Relaxed surfaces of LiSInSe (P-3m1)

Miller indices refer to the conventional cell with roughly a = 4.0 Å, c = 13.5 Å. A slab's termination, or an adsorbate's site, needn't be the most stable one. Unless it was free, the lattice is the bulk crystal's, which may come from another functional.

A (0001) slab (2 In, 2 Li, 2 S and 2 Se atoms), relaxed in r2SCAN+rVV10:
8
Lattice="4.0775 0 0 -2.0387 3.5312 0 0 0 24.5275" pbc="T T F"
Se 0 2.354 7.163
In 2.039 1.177 8.373
S 2.039 1.177 10.746
Li 0 2.354 11.222
Li 2.039 1.177 13.306
S 0 2.354 13.781
In 0 2.354 16.154
Se 2.039 1.177 17.364

A (0001) slab (4 In, 4 Li, 4 S and 4 Se atoms), relaxed in r2SCAN+rVV10 with the first 8 atoms held:
16
Lattice="4.0775 0 0 -2.0387 3.5312 0 0 0 37.861" pbc="T T F"
Li 2.039 1.177 13.306
S 0 2.354 13.779
In 0 2.354 16.152
Se 2.039 1.177 17.357
Se 0 2.354 20.504
In 2.039 1.177 21.709
S 2.039 1.177 24.082
Li 0 2.354 24.555
Se 0 2.354 7.163
In 2.039 1.177 8.373
S 2.039 1.177 10.746
Li 0 2.354 11.222
Li 2.039 1.177 26.639
S 0 2.354 27.115
In 0 2.354 29.488
Se 2.039 1.177 30.698
